Relaxed structures: F-43m ZnTe(110) on F-43m ScPdSb(110)

1 cell of ZnTe(110) on 1 of ScPdSb(110), with [1-10] along [1-10]; the film is strained by +4.0% and +4.0% in the plane and −2.2% along its normal. The learned potential PET-MAD placed the film on the substrate, for up to three pairs of terminations. DFT then relaxed up to 6 Å on each side of the interface, with the rest of the substrate held and the rest of the film rigid, and the same atoms of each slab alone.

The interface (10 Pd, 10 Sb, 10 Sc, 9 Te and 9 Zn atoms), relaxed in r2SCAN+rVV10:
48
Lattice="4.4745 0 0 0 6.3279 0 0 0 53.76" pbc="T T F"
Sb 2.245 6.231 7.202
Pd 0.005 1.503 7.468
Sc 2.242 3.106 7.487
Sb 0.001 3.171 9.588
Pd 2.237 4.744 9.624
Sc 0.003 6.318 9.561
Sb 2.237 0 11.829
Pd 0 1.582 11.829
Sc 2.237 3.164 11.829
Sc 0 0 14.066
Sb 0 3.164 14.066
Pd 2.237 4.746 14.066
Sb 2.237 0 16.304
Pd 0 1.582 16.304
Sc 2.237 3.164 16.304
Sc 0 0 18.541
Sb 0 3.164 18.541
Pd 2.237 4.746 18.541
Sb 2.237 0 20.778
Pd 0 1.582 20.778
Sc 2.237 3.164 20.778
Sb 0 3.168 23.009
Pd 2.237 4.748 23.011
Sc 0 6.325 23.003
Sb 2.237 0.021 25.217
Pd 0 1.577 25.239
Sc 2.237 3.174 25.267
Sc 0.001 0.019 27.445
Pd 2.237 4.797 27.399
Sb 0 3.208 27.451
Te 2.239 0.112 29.66
Zn 0.003 1.877 29.686
Te 0.003 3.353 31.819
Zn 2.24 4.853 31.774
Te 2.242 0.173 33.875
Zn 0.005 1.684 33.896
Te 0.005 3.34 35.979
Zn 2.243 4.87 35.98
Te 2.242 0.176 38.082
Zn 0.006 1.706 38.083
Te 0.005 3.34 40.185
Zn 2.243 4.87 40.186
Te 2.242 0.162 42.295
Zn 0.005 1.695 42.268
Te 0.001 3.343 44.382
Zn 2.241 4.863 44.438
Zn 0.001 1.232 45.914
Te 2.24 0.048 46.599

The strained slab of F-43m ZnTe(110) alone (9 Te and 9 Zn atoms), relaxed in r2SCAN+rVV10:
18
Lattice="4.4745 0 0 0 6.3279 0 0 0 30.24" pbc="T T F"
Te 2.241 0.064 6.606
Zn 0.005 1.252 7.29
Te 0.006 3.363 8.825
Zn 2.246 4.88 8.769
Te 2.247 0.177 10.91
Zn 0.011 1.709 10.935
Te 0.008 3.353 13.014
Zn 2.246 4.883 13.014
Te 2.245 0.189 15.117
Zn 0.009 1.719 15.117
Te 0.008 3.353 17.22
Zn 2.246 4.883 17.22
Te 2.245 0.174 19.33
Zn 0.008 1.708 19.303
Te 0.004 3.356 21.416
Zn 2.244 4.876 21.472
Zn 0.004 1.245 22.949
Te 2.243 0.061 23.634
